Relaxed structures from a DFT study of interstitial O at the coincidence interface of B20 CoSi(001) with Ta-terminated WC-type TaN(0001)

They can include metastable forms and reference structures, such as a clean host or a free molecule. Learned potentials proposed many of the starting structures, and made any amorphous part.

A slab (Co80N63OSi80Ta84, net moment 1.3 μB), relaxed in r2SCAN with the first 74 atoms held:
308
Lattice="8.7644 0 0 -4.3822 17.5288 0 0 0 33.45" pbc="T T F"
N 7.292 2.448 13.733
N 1.429 2.474 13.706
N 4.379 2.505 13.719
N -0.018 4.941 13.67
N 2.913 4.954 13.697
N 5.825 4.983 13.695
N -1.473 7.415 13.727
N 1.437 7.44 13.696
N 0.001 9.927 13.716
N 5.828 0.007 13.765
N 4.38 7.473 13.751
N 2.921 9.933 13.775
N 5.842 9.959 13.778
N -1.463 12.439 13.833
N 1.44 12.474 13.785
N 0.008 15.025 13.794
N -1.473 17.503 13.765
N 4.363 17.49 13.776
N 4.381 12.469 13.867
N -2.93 14.991 13.857
N 2.909 14.967 13.851
Ta 2.89 1.722 15.095
Ta 7.297 4.138 15.067
Ta 2.886 6.648 15.109
Ta -1.422 9.074 15.103
Ta 0.023 1.628 15.238
Ta 1.437 4.118 15.25
Ta 4.364 4.226 15.189
Ta 0.008 6.552 15.202
Ta 2.894 11.606 15.223
Ta -1.439 14.159 15.224
Ta -0.01 16.723 15.237
Ta 2.881 16.682 15.194
Ta 5.803 1.726 15.277
Ta 5.821 6.644 15.283
Ta 1.441 9.048 15.258
Ta 4.381 9.159 15.267
Ta 0.008 11.543 15.253
Ta 1.414 14.095 15.29
Ta 5.857 11.592 15.386
Ta 4.412 14.145 15.418
Ta -2.922 16.674 15.365
Co 3.571 2.941 17.19
Co 7.95 3.071 17.195
Co 3.635 7.631 17.232
Co -0.873 7.708 17.216
Si 7.155 0.812 17.318
Si 2.756 5.24 17.264
Si 7.116 5.425 17.272
Si 2.671 0.666 17.35
Si 2.774 9.882 17.358
Si -1.777 9.964 17.398
Co 3.743 12.031 17.443
Co -0.918 12.128 17.419
Co -0.904 16.055 17.429
Co 3.705 16.214 17.409
Si 2.769 14.113 17.507
Si 1.381 12.011 17.594
Si -1.949 14.087 17.613
Si 1.373 16.198 17.593
Si 1.377 7.549 17.685
Si 1.378 2.992 17.815
Si 5.741 3.105 17.772
Co 0.522 5.383 17.993
Co 4.878 5.384 18.036
Si 5.742 7.591 17.963
Co 0.504 9.844 18.002
Co 4.888 0.867 18.053
Co 0.491 0.895 18.177
Co 0.541 14.1 18.211
Si -3.023 16.18 18.212
Co 4.858 9.792 18.264
Si 5.747 11.91 18.281
Co 4.791 14.097 18.467
Ta -0.01 1.605 6.521
Ta 2.911 1.606 6.52
Ta 5.832 1.606 6.52
Ta 1.45 4.12 6.5
Ta 4.372 4.12 6.501
Ta 7.293 4.12 6.5
Ta -0.01 6.638 6.503
Ta 2.912 6.638 6.505
Ta 5.832 6.638 6.506
Ta -1.471 9.15 6.527
Ta 1.452 9.15 6.526
Ta 4.373 9.15 6.531
Ta -0.01 16.633 6.549
Ta -0.009 11.65 6.554
Ta 2.914 11.65 6.557
Ta 5.833 11.65 6.56
Ta -1.471 14.141 6.567
Ta 1.452 14.141 6.565
Ta 4.373 14.141 6.571
Ta -2.932 16.632 6.553
Ta 2.912 16.632 6.551
N 1.449 2.449 7.983
N 4.372 2.449 7.983
N 7.293 2.448 7.983
N -0.011 4.961 7.968
N 2.911 4.962 7.97
N 5.832 4.962 7.97
N -1.471 7.473 7.981
N 1.451 7.473 7.981
N 4.373 7.474 7.984
N -0.009 9.979 8.008
N 2.914 9.98 8.012
N 5.833 9.98 8.014
N -1.471 12.477 8.038
N 1.453 12.477 8.035
N 4.374 12.478 8.042
N -2.932 14.971 8.042
N -0.01 14.971 8.037
N 2.914 14.971 8.04
N -1.472 17.47 8.013
N 1.451 17.47 8.013
N 4.372 17.469 8.015
Ta -0.011 1.618 9.41
Ta 2.91 1.619 9.406
Ta 5.832 1.619 9.409
Ta 1.45 4.126 9.386
Ta 4.371 4.127 9.386
Ta 7.293 4.126 9.384
Ta -0.01 6.635 9.389
Ta 2.912 6.636 9.391
Ta 5.832 6.636 9.394
Ta -1.47 9.142 9.415
Ta 1.452 9.142 9.416
Ta 4.373 9.143 9.423
Ta -0.009 11.644 9.446
Ta -2.932 16.642 9.449
Ta -0.01 16.644 9.441
Ta 2.912 16.643 9.445
Ta 2.914 11.645 9.453
Ta 5.834 11.645 9.458
Ta -1.471 14.144 9.465
Ta 1.452 14.144 9.46
Ta 4.374 14.143 9.473
N 7.291 2.449 10.849
N 1.445 2.458 10.848
N 4.374 2.459 10.848
N -0.008 4.959 10.83
N 2.909 4.96 10.833
N 5.829 4.967 10.833
N -1.474 7.462 10.847
N 1.449 7.468 10.844
N 4.375 7.471 10.854
N -0.005 9.97 10.874
N 2.915 9.971 10.885
N 5.831 9.977 10.888
N -1.473 12.474 10.918
N 1.454 12.477 10.909
N 4.378 12.478 10.93
N -2.933 14.976 10.931
N -0.009 14.978 10.913
N 2.916 14.972 10.923
N -1.475 17.475 10.885
N 1.45 17.483 10.885
N 4.374 17.475 10.892
Ta -0.015 1.62 12.31
Ta 2.909 1.627 12.287
Ta 5.83 1.63 12.315
Ta 1.448 4.129 12.283
Ta 4.371 4.137 12.278
Ta 7.288 4.126 12.26
Ta -0.012 6.624 12.279
Ta 2.912 6.63 12.274
Ta 5.829 6.634 12.3
Ta -1.472 9.128 12.297
Ta 1.456 9.131 12.315
Ta 4.377 9.137 12.333
Ta -0.007 11.636 12.345
Ta 2.91 16.648 12.345
Ta -0.01 16.66 12.341
Ta 2.917 11.637 12.357
Ta 5.835 11.64 12.387
Ta -1.467 14.144 12.376
Ta 1.453 14.145 12.37
Ta 4.375 14.142 12.411
Ta -2.934 16.648 12.371
Co 2.654 4.356 19.346
Co 7.028 4.378 19.32
Si 3.551 2.196 19.436
Si 7.91 2.224 19.432
Si 3.535 6.64 19.413
Si -0.826 6.657 19.396
Co -1.701 8.827 19.433
Co 2.613 8.779 19.384
Co 2.619 17.485 19.429
Si -0.797 11.052 19.539
Co -1.685 17.502 19.517
Si 3.518 11.03 19.581
Co 2.609 13.117 19.563
Si -0.812 15.351 19.626
Si 3.487 15.404 19.647
Co -1.704 13.166 19.661
Si 0.514 4.415 20.171
Si 4.902 4.426 20.19
Si 0.513 8.828 20.215
Si 0.509 0.042 20.338
Si 4.907 0.022 20.292
Co 1.408 2.173 20.323
Co 5.783 2.163 20.294
Co 1.396 6.553 20.292
Co 5.796 6.571 20.28
Si 4.911 8.813 20.307
Co 1.402 10.929 20.436
Si 0.522 13.181 20.378
Co 5.798 10.951 20.454
Si 4.9 13.185 20.496
Co -2.975 15.336 20.51
Co 1.39 15.302 20.492
Co 3.603 3.115 21.574
Co 7.961 3.116 21.56
Si 2.715 5.24 21.613
Si 7.094 5.245 21.606
Co -0.768 7.484 21.576
Co 3.588 7.476 21.582
Si 2.711 0.88 21.7
Si 7.075 0.876 21.693
Si -1.639 9.626 21.701
Si 2.713 9.598 21.709
Co -0.762 11.869 21.738
Co 3.564 11.853 21.731
Co -0.771 16.27 21.736
Co 3.564 16.28 21.725
Si -1.657 14.023 21.824
Si 2.704 14.008 21.813
Si 1.333 3.063 22.444
Si 5.725 3.065 22.446
Co 0.468 5.3 22.483
Co 4.852 5.295 22.492
Si 1.355 7.429 22.46
Si 5.732 7.418 22.457
Co 0.456 0.924 22.568
Co 4.853 0.927 22.564
Co 0.476 9.66 22.579
Co 4.86 9.657 22.579
Si 1.349 11.802 22.593
Si 5.74 11.803 22.588
Si -3.062 16.217 22.583
Si 1.339 16.214 22.595
Co 0.479 14.06 22.694
Co 4.842 14.05 22.67
Co 2.647 4.37 23.768
Co 7.038 4.375 23.772
Co -1.721 8.716 23.805
Co 2.656 8.726 23.839
Co 2.64 0.008 23.856
Co 7.03 0.001 23.889
Si 7.918 2.248 23.879
Si 3.538 2.252 23.875
Si -0.828 6.594 23.869
Si 3.55 6.599 23.867
Co -1.716 13.123 23.93
Co 2.634 13.124 23.945
Si -0.813 10.972 23.964
Si 3.546 10.952 23.951
Si -0.848 15.394 23.982
Si 3.538 15.387 23.989
Si 4.899 0.088 24.742
Co 1.4 2.217 24.701
Co 5.789 2.228 24.701
Si 0.526 4.433 24.671
Si 4.912 4.439 24.669
Co 1.415 6.567 24.691
Co 5.798 6.574 24.694
Si 0.542 8.789 24.725
Si 4.926 8.791 24.723
Si 0.504 0.064 24.757
Co 1.411 10.948 24.806
Co 5.836 10.915 24.76
Si 0.523 13.207 24.845
Si 4.924 13.175 24.792
Co 1.429 15.333 24.843
Co -2.988 15.365 24.796
Co 3.542 3.162 25.967
Co 7.927 3.155 25.975
Co -0.824 7.495 25.981
Co 3.561 7.494 25.985
Co 3.605 11.829 26.005
Co -0.844 16.342 26.032
Co -0.8 11.872 26.08
Co 3.52 16.283 26.101
Si 7.055 5.283 26.248
Si 7.045 0.941 26.287
Si 2.657 0.95 26.28
Si 2.672 5.285 26.251
Si -1.693 9.626 26.316
Si 2.689 9.617 26.31
Si -1.715 14.042 26.291
Si 2.727 13.992 26.421
Co 4.85 1.03 26.841
Co 0.485 5.33 26.815
Co 4.869 5.341 26.811
Co 0.473 0.988 26.859
Si 1.306 3.147 26.861
Si 5.689 3.166 26.862
Si 1.327 7.469 26.878
Si 5.703 7.485 26.882
Co 0.489 9.652 26.895
Co 4.884 9.681 26.873
Si 5.714 11.86 26.936
Co 4.907 14.113 26.919
Si -3.07 16.316 26.934
Si 1.328 11.728 27.006
Co 0.364 14.27 26.971
Si 1.282 16.398 26.954
O 1.806 13.204 27.766

A slab (Co80N63OSi80Ta84, net moment 0.6 μB), relaxed in r2SCAN with the first 74 atoms held:
308
Lattice="8.7644 0 0 -4.3822 17.5288 0 0 0 33.45" pbc="T T F"
N 7.292 2.448 13.733
N 1.429 2.474 13.706
N 4.379 2.505 13.719
N -0.018 4.941 13.67
N 2.913 4.954 13.697
N 5.825 4.983 13.695
N -1.473 7.415 13.727
N 1.437 7.44 13.696
N 0.001 9.927 13.716
N 5.828 0.007 13.765
N 4.38 7.473 13.751
N 2.921 9.933 13.775
N 5.842 9.959 13.778
N -1.463 12.439 13.833
N 1.44 12.474 13.785
N 0.008 15.025 13.794
N -1.473 17.503 13.765
N 4.363 17.49 13.776
N 4.381 12.469 13.867
N -2.93 14.991 13.857
N 2.909 14.967 13.851
Ta 2.89 1.722 15.095
Ta 7.297 4.138 15.067
Ta 2.886 6.648 15.109
Ta -1.422 9.074 15.103
Ta 0.023 1.628 15.238
Ta 1.437 4.118 15.25
Ta 4.364 4.226 15.189
Ta 0.008 6.552 15.202
Ta 2.894 11.606 15.223
Ta -1.439 14.159 15.224
Ta -0.01 16.723 15.237
Ta 2.881 16.682 15.194
Ta 5.803 1.726 15.277
Ta 5.821 6.644 15.283
Ta 1.441 9.048 15.258
Ta 4.381 9.159 15.267
Ta 0.008 11.543 15.253
Ta 1.414 14.095 15.29
Ta 5.857 11.592 15.386
Ta 4.412 14.145 15.418
Ta -2.922 16.674 15.365
Co 3.571 2.941 17.19
Co 7.95 3.071 17.195
Co 3.635 7.631 17.232
Co -0.873 7.708 17.216
Si 7.155 0.812 17.318
Si 2.756 5.24 17.264
Si 7.116 5.425 17.272
Si 2.671 0.666 17.35
Si 2.774 9.882 17.358
Si -1.777 9.964 17.398
Co 3.743 12.031 17.443
Co -0.918 12.128 17.419
Co -0.904 16.055 17.429
Co 3.705 16.214 17.409
Si 2.769 14.113 17.507
Si 1.381 12.011 17.594
Si -1.949 14.087 17.613
Si 1.373 16.198 17.593
Si 1.377 7.549 17.685
Si 1.378 2.992 17.815
Si 5.741 3.105 17.772
Co 0.522 5.383 17.993
Co 4.878 5.384 18.036
Si 5.742 7.591 17.963
Co 0.504 9.844 18.002
Co 4.888 0.867 18.053
Co 0.491 0.895 18.177
Co 0.541 14.1 18.211
Si -3.023 16.18 18.212
Co 4.858 9.792 18.264
Si 5.747 11.91 18.281
Co 4.791 14.097 18.467
Ta -0.011 1.605 6.521
Ta 2.911 1.606 6.519
Ta 5.832 1.606 6.52
Ta 1.45 4.12 6.5
Ta 4.372 4.12 6.501
Ta 7.293 4.12 6.5
Ta -0.01 6.638 6.503
Ta 2.912 6.638 6.505
Ta 5.832 6.639 6.506
Ta 1.452 9.15 6.526
Ta -1.471 9.15 6.527
Ta 4.373 9.15 6.531
Ta -0.01 16.633 6.549
Ta -0.009 11.65 6.553
Ta 2.914 11.65 6.557
Ta 5.833 11.65 6.559
Ta -1.471 14.141 6.567
Ta 1.452 14.141 6.565
Ta 4.373 14.141 6.571
Ta -2.932 16.632 6.553
Ta 2.912 16.632 6.551
N 1.449 2.449 7.983
N 4.372 2.449 7.983
N 7.293 2.448 7.983
N -0.011 4.961 7.968
N 2.911 4.962 7.969
N 5.832 4.962 7.97
N -1.471 7.473 7.981
N 1.451 7.473 7.981
N 4.373 7.474 7.984
N -0.009 9.979 8.008
N 2.914 9.98 8.012
N 5.833 9.98 8.014
N -1.471 12.477 8.037
N 1.453 12.477 8.035
N 4.374 12.478 8.041
N -2.932 14.971 8.042
N -0.01 14.971 8.037
N 2.914 14.971 8.04
N -1.472 17.47 8.013
N 1.451 17.47 8.013
N 4.372 17.469 8.016
Ta -0.011 1.618 9.41
Ta 2.91 1.619 9.406
Ta 5.832 1.619 9.409
Ta 1.45 4.126 9.386
Ta 4.371 4.127 9.386
Ta 7.293 4.126 9.384
Ta -0.01 6.635 9.389
Ta 2.912 6.636 9.391
Ta 5.832 6.636 9.394
Ta -1.47 9.142 9.415
Ta 1.452 9.142 9.416
Ta 4.373 9.143 9.423
Ta -0.009 11.644 9.446
Ta -2.932 16.642 9.449
Ta -0.01 16.644 9.441
Ta 2.912 16.643 9.445
Ta 2.914 11.645 9.453
Ta 5.834 11.645 9.458
Ta -1.471 14.144 9.465
Ta 1.452 14.144 9.46
Ta 4.374 14.143 9.473
N 7.291 2.449 10.849
N 1.445 2.458 10.848
N 4.374 2.459 10.848
N -0.008 4.959 10.83
N 2.909 4.96 10.833
N 5.829 4.967 10.833
N -1.474 7.462 10.847
N 1.449 7.468 10.844
N 4.375 7.471 10.854
N -0.005 9.97 10.874
N 2.915 9.971 10.885
N 5.831 9.977 10.888
N -1.473 12.474 10.918
N 1.454 12.477 10.909
N 4.378 12.478 10.93
N -2.933 14.976 10.931
N -0.009 14.978 10.913
N 2.916 14.972 10.923
N -1.475 17.475 10.885
N 1.45 17.483 10.885
N 4.374 17.475 10.892
Ta -0.015 1.62 12.31
Ta 2.909 1.627 12.287
Ta 5.83 1.63 12.315
Ta 1.448 4.129 12.283
Ta 4.371 4.137 12.278
Ta 7.288 4.126 12.259
Ta -0.012 6.624 12.279
Ta 2.912 6.63 12.274
Ta 5.829 6.634 12.3
Ta -1.472 9.127 12.297
Ta 1.456 9.131 12.315
Ta 4.377 9.137 12.333
Ta -0.007 11.636 12.345
Ta 2.91 16.648 12.345
Ta -0.01 16.66 12.341
Ta 2.917 11.637 12.357
Ta 5.835 11.64 12.387
Ta -1.467 14.144 12.376
Ta 1.453 14.145 12.37
Ta 4.375 14.142 12.411
Ta -2.934 16.648 12.371
Co 2.654 4.357 19.346
Co 7.028 4.379 19.32
Si 3.553 2.197 19.436
Si 7.911 2.225 19.432
Si 3.536 6.641 19.415
Si -0.828 6.657 19.397
Co -1.705 8.827 19.433
Co 2.612 8.779 19.384
Co 2.621 17.487 19.429
Si -0.797 11.051 19.538
Co -1.684 17.501 19.516
Si 3.515 11.03 19.581
Co 2.607 13.117 19.562
Si -0.812 15.351 19.624
Si 3.489 15.405 19.645
Co -1.704 13.163 19.663
Si 0.514 4.417 20.171
Si 4.902 4.428 20.191
Si 0.511 8.828 20.215
Si 0.511 0.043 20.338
Si 4.909 0.025 20.29
Co 1.41 2.175 20.322
Co 5.784 2.164 20.294
Co 1.395 6.554 20.293
Co 5.795 6.573 20.283
Si 4.907 8.813 20.31
Co 1.399 10.928 20.438
Si 0.521 13.183 20.386
Co 5.795 10.95 20.452
Si 4.9 13.184 20.496
Co -2.972 15.336 20.511
Co 1.391 15.306 20.485
Co 3.604 3.117 21.574
Co 7.963 3.118 21.56
Si 2.715 5.242 21.614
Si 7.093 5.247 21.607
Co -0.77 7.486 21.577
Co 3.583 7.478 21.584
Si 2.714 0.881 21.701
Si 7.078 0.878 21.69
Si -1.647 9.624 21.703
Si 2.71 9.602 21.715
Co -0.771 11.856 21.735
Co 3.562 11.852 21.728
Co -0.77 16.272 21.731
Co 3.568 16.281 21.723
Si -1.652 14.02 21.826
Si 2.705 14.008 21.804
Si 1.336 3.064 22.443
Si 5.727 3.065 22.446
Co 0.467 5.301 22.483
Co 4.851 5.296 22.494
Si 1.354 7.432 22.461
Si 5.727 7.423 22.459
Co 0.464 0.924 22.565
Co 4.854 0.927 22.565
Co 0.469 9.663 22.581
Co 4.85 9.66 22.581
Si 1.342 11.804 22.594
Si 5.734 11.804 22.591
Si -3.054 16.217 22.583
Si 1.338 16.213 22.589
Co 0.484 14.06 22.676
Co 4.846 14.054 22.667
Co 2.651 4.369 23.769
Co 7.039 4.375 23.771
Co -1.727 8.721 23.809
Co 2.652 8.732 23.846
Co 2.656 0.001 23.862
Co 7.031 0.005 23.877
Si 7.924 2.249 23.877
Si 3.544 2.251 23.876
Si -0.832 6.596 23.867
Si 3.548 6.602 23.868
Co -1.716 13.131 23.934
Co 2.657 13.123 23.924
Si -0.831 10.973 23.962
Si 3.542 10.962 23.977
Si -0.84 15.383 23.979
Si 3.542 15.395 23.974
Si 0.522 0.072 24.746
Si 4.901 0.084 24.745
Co 1.411 2.217 24.699
Co 5.795 2.224 24.701
Si 0.529 4.433 24.668
Si 4.914 4.437 24.67
Co 1.413 6.566 24.689
Co 5.794 6.574 24.692
Si 0.534 8.786 24.718
Si 4.918 8.792 24.726
Co 5.792 10.931 24.765
Co 1.41 10.956 24.817
Si 0.552 13.199 24.845
Si 4.925 13.169 24.793
Co -2.975 15.364 24.8
Co 1.407 15.355 24.83
Co 3.549 3.158 25.968
Co 7.933 3.155 25.972
Co -0.836 7.49 25.979
Co 3.557 7.492 25.989
Co -0.8 11.865 26.045
Co 3.543 11.877 26.08
Co -0.821 16.302 26.058
Co 3.554 16.308 26.068
Si 2.676 5.282 26.247
Si 7.058 5.281 26.243
Si 2.766 14.055 26.211
Si 2.673 0.938 26.283
Si 7.058 0.949 26.287
Si -1.705 9.635 26.312
Si 2.677 9.613 26.328
Si -1.649 14.051 26.29
Co 4.863 1.014 26.842
Co 0.488 5.328 26.812
Co 4.872 5.337 26.812
Co 0.489 0.989 26.851
Si 1.314 3.147 26.858
Si 5.695 3.159 26.861
Si 1.316 7.472 26.869
Si 5.699 7.488 26.88
Co 0.478 9.647 26.854
Co 4.874 9.686 26.875
Si 5.716 11.86 26.934
Co 4.921 14.103 26.915
Si -3.055 16.315 26.935
Si 1.322 16.383 26.947
Co 0.554 14.189 27.048
Si 1.352 11.718 27.11
O 1.176 12.88 28.24

A slab (Co80N63OSi80Ta84, net moment 0.3 μB), relaxed in r2SCAN with the first 74 atoms held:
308
Lattice="8.7644 0 0 -4.3822 17.5288 0 0 0 33.45" pbc="T T F"
N 7.292 2.448 13.733
N 1.429 2.474 13.706
N 4.379 2.505 13.719
N -0.018 4.941 13.67
N 2.913 4.954 13.697
N 5.825 4.983 13.695
N -1.473 7.415 13.727
N 1.437 7.44 13.696
N 0.001 9.927 13.716
N 5.828 0.007 13.765
N 4.38 7.473 13.751
N 2.921 9.933 13.775
N 5.842 9.959 13.778
N -1.463 12.439 13.833
N 1.44 12.474 13.785
N 0.008 15.025 13.794
N -1.473 17.503 13.765
N 4.363 17.49 13.776
N 4.381 12.469 13.867
N -2.93 14.991 13.857
N 2.909 14.967 13.851
Ta 2.89 1.722 15.095
Ta 7.297 4.138 15.067
Ta 2.886 6.648 15.109
Ta -1.422 9.074 15.103
Ta 0.023 1.628 15.238
Ta 1.437 4.118 15.25
Ta 4.364 4.226 15.189
Ta 0.008 6.552 15.202
Ta 2.894 11.606 15.223
Ta -1.439 14.159 15.224
Ta -0.01 16.723 15.237
Ta 2.881 16.682 15.194
Ta 5.803 1.726 15.277
Ta 5.821 6.644 15.283
Ta 1.441 9.048 15.258
Ta 4.381 9.159 15.267
Ta 0.008 11.543 15.253
Ta 1.414 14.095 15.29
Ta 5.857 11.592 15.386
Ta 4.412 14.145 15.418
Ta -2.922 16.674 15.365
Co 3.571 2.941 17.19
Co 7.95 3.071 17.195
Co 3.635 7.631 17.232
Co -0.873 7.708 17.216
Si 7.155 0.812 17.318
Si 2.756 5.24 17.264
Si 7.116 5.425 17.272
Si 2.671 0.666 17.35
Si 2.774 9.882 17.358
Si -1.777 9.964 17.398
Co 3.743 12.031 17.443
Co -0.918 12.128 17.419
Co -0.904 16.055 17.429
Co 3.705 16.214 17.409
Si 2.769 14.113 17.507
Si 1.381 12.011 17.594
Si -1.949 14.087 17.613
Si 1.373 16.198 17.593
Si 1.377 7.549 17.685
Si 1.378 2.992 17.815
Si 5.741 3.105 17.772
Co 0.522 5.383 17.993
Co 4.878 5.384 18.036
Si 5.742 7.591 17.963
Co 0.504 9.844 18.002
Co 4.888 0.867 18.053
Co 0.491 0.895 18.177
Co 0.541 14.1 18.211
Si -3.023 16.18 18.212
Co 4.858 9.792 18.264
Si 5.747 11.91 18.281
Co 4.791 14.097 18.467
Ta -0.011 1.605 6.521
Ta 2.911 1.606 6.519
Ta 5.832 1.606 6.52
Ta 1.45 4.12 6.5
Ta 4.372 4.12 6.501
Ta 7.293 4.12 6.5
Ta -0.01 6.638 6.503
Ta 2.912 6.639 6.505
Ta 5.832 6.639 6.506
Ta -1.471 9.15 6.527
Ta 1.452 9.15 6.526
Ta 4.373 9.15 6.531
Ta -0.01 16.633 6.549
Ta -0.009 11.65 6.553
Ta 2.914 11.65 6.557
Ta 5.833 11.65 6.559
Ta -1.471 14.141 6.567
Ta 1.452 14.141 6.565
Ta 4.373 14.141 6.571
Ta -2.932 16.632 6.553
Ta 2.912 16.632 6.551
N 1.449 2.449 7.983
N 4.372 2.449 7.983
N 7.293 2.448 7.983
N -0.011 4.961 7.968
N 2.911 4.962 7.969
N 5.832 4.963 7.97
N -1.471 7.473 7.981
N 1.451 7.473 7.98
N 4.373 7.474 7.984
N -0.009 9.979 8.008
N 2.914 9.98 8.012
N 5.833 9.98 8.014
N -1.471 12.477 8.037
N 1.453 12.477 8.035
N 4.374 12.478 8.041
N -2.932 14.971 8.042
N -0.01 14.971 8.037
N 2.914 14.971 8.04
N -1.472 17.47 8.013
N 1.451 17.47 8.013
N 4.372 17.469 8.016
Ta -0.011 1.618 9.41
Ta 2.91 1.619 9.406
Ta 5.832 1.619 9.409
Ta 1.45 4.126 9.386
Ta 4.371 4.127 9.386
Ta 7.293 4.126 9.384
Ta -0.01 6.635 9.389
Ta 2.912 6.636 9.391
Ta 5.832 6.636 9.394
Ta -1.47 9.142 9.415
Ta 1.452 9.142 9.416
Ta 4.373 9.143 9.423
Ta -0.009 11.644 9.446
Ta -2.932 16.642 9.449
Ta -0.01 16.644 9.441
Ta 2.912 16.643 9.445
Ta 2.914 11.645 9.453
Ta 5.834 11.645 9.458
Ta -1.471 14.144 9.465
Ta 1.452 14.144 9.46
Ta 4.374 14.143 9.473
N 7.291 2.449 10.849
N 1.445 2.458 10.848
N 4.374 2.459 10.848
N -0.008 4.959 10.83
N 2.909 4.96 10.833
N 5.829 4.967 10.833
N -1.474 7.462 10.847
N 1.449 7.468 10.844
N 4.375 7.471 10.854
N -0.005 9.97 10.874
N 2.915 9.971 10.885
N 5.831 9.977 10.888
N -1.473 12.474 10.918
N 1.454 12.477 10.909
N 4.378 12.478 10.93
N -2.933 14.976 10.931
N -0.009 14.978 10.913
N 2.916 14.972 10.923
N -1.475 17.476 10.885
N 1.45 17.483 10.885
N 4.374 17.475 10.892
Ta -0.015 1.62 12.31
Ta 2.909 1.627 12.287
Ta 5.83 1.63 12.315
Ta 1.448 4.129 12.283
Ta 4.371 4.137 12.278
Ta 7.288 4.126 12.259
Ta -0.012 6.624 12.279
Ta 2.912 6.63 12.274
Ta 5.829 6.634 12.3
Ta -1.472 9.127 12.297
Ta 1.456 9.131 12.315
Ta 4.377 9.137 12.333
Ta -0.007 11.636 12.345
Ta 2.91 16.648 12.345
Ta -0.01 16.66 12.341
Ta 2.917 11.637 12.357
Ta 5.835 11.64 12.387
Ta -1.467 14.144 12.375
Ta 1.453 14.145 12.37
Ta 4.375 14.142 12.411
Ta -2.934 16.648 12.371
Co 2.654 4.356 19.346
Co 7.028 4.378 19.32
Si 3.552 2.196 19.437
Si 7.91 2.224 19.431
Si 3.536 6.64 19.414
Si -0.828 6.657 19.396
Co -1.705 8.828 19.431
Co 2.614 8.781 19.384
Co 2.62 17.486 19.43
Si -0.796 11.05 19.535
Co -1.685 17.5 19.518
Si 3.516 11.033 19.581
Co 2.61 13.119 19.564
Si -0.81 15.352 19.627
Si 3.488 15.406 19.646
Co -1.705 13.162 19.666
Si 0.514 4.417 20.17
Si 4.902 4.427 20.189
Si 0.512 8.827 20.213
Si 0.51 0.043 20.339
Si 4.909 0.022 20.293
Co 1.41 2.173 20.323
Co 5.783 2.163 20.293
Co 1.397 6.555 20.288
Co 5.794 6.572 20.28
Si 4.909 8.811 20.308
Co 1.399 10.927 20.439
Si 0.525 13.185 20.382
Co 5.797 10.951 20.451
Si 4.897 13.189 20.499
Co -2.974 15.337 20.513
Co 1.393 15.306 20.49
Co 3.603 3.115 21.574
Co 7.962 3.117 21.558
Si 2.715 5.241 21.61
Si 7.094 5.247 21.604
Co -0.771 7.484 21.572
Co 3.586 7.477 21.583
Si 2.713 0.88 21.701
Si 7.078 0.878 21.69
Si -1.645 9.621 21.699
Si 2.716 9.601 21.709
Co -0.764 11.856 21.727
Co 3.562 11.855 21.733
Co -0.771 16.268 21.739
Co 3.569 16.281 21.727
Si -1.656 14.022 21.825
Si 2.71 14.013 21.815
Si 1.334 3.066 22.442
Si 5.726 3.065 22.445
Co 0.467 5.301 22.48
Co 4.851 5.295 22.491
Si 1.353 7.428 22.456
Si 5.731 7.42 22.455
Co 0.46 0.928 22.567
Co 4.855 0.926 22.567
Co 0.475 9.669 22.574
Co 4.855 9.66 22.579
Si 1.354 11.808 22.591
Si 5.729 11.804 22.59
Si -3.06 16.217 22.589
Si 1.344 16.21 22.596
Co 0.489 14.058 22.681
Co 4.842 14.056 22.679
Co 2.648 4.372 23.767
Co 7.037 4.376 23.77
Co -1.728 8.719 23.808
Co 2.649 8.728 23.836
Co 2.643 0.008 23.859
Co 7.031 0.014 23.876
Si 3.539 2.253 23.873
Si 7.918 2.252 23.876
Si -0.831 6.597 23.864
Si 3.547 6.6 23.865
Co -1.724 13.117 23.92
Si -0.832 10.964 23.954
Si 3.543 10.962 23.965
Co 2.654 13.13 23.95
Si -0.85 15.378 23.973
Si 3.543 15.398 24.012
Si 4.907 0.085 24.739
Co 1.403 2.224 24.699
Co 5.789 2.225 24.706
Si 0.526 4.439 24.667
Si 4.913 4.44 24.667
Co 1.411 6.57 24.689
Co 5.795 6.574 24.691
Si 0.534 8.789 24.718
Si 4.918 8.787 24.72
Si 0.506 0.077 24.757
Co 1.407 10.942 24.789
Co 5.802 10.922 24.765
Si 0.515 13.172 24.799
Si 4.925 13.186 24.821
Co 1.432 15.329 24.841
Co -2.993 15.374 24.813
Co 3.55 3.166 25.963
Co 7.931 3.162 25.971
Co -0.829 7.496 25.978
Co 3.554 7.494 25.983
Co -0.839 16.327 26.016
Co -0.827 11.845 26.06
Co 3.569 11.866 26.065
Co 3.5 16.372 26.102
Si 2.672 5.287 26.246
Si 7.055 5.285 26.246
Si -1.686 14.018 26.243
Si 2.669 0.968 26.269
Si 7.048 0.969 26.304
Si -1.71 9.612 26.303
Si 2.675 9.623 26.304
Si 2.583 13.886 26.445
Co 0.485 5.337 26.811
Co 4.868 5.339 26.811
Co 0.49 1.014 26.865
Co 4.852 1.014 26.854
Si 1.314 3.163 26.862
Si 5.691 3.164 26.864
Si 1.318 7.479 26.877
Si 5.697 7.481 26.882
Co 0.482 9.669 26.871
Co 4.867 9.67 26.875
Si 5.716 11.827 26.938
Co 0.428 14.107 26.905
Si 1.215 16.345 26.93
Si -2.991 16.381 26.923
Si 1.298 11.834 26.982
Co 5.001 14.065 26.979
O 3.383 14.881 27.52
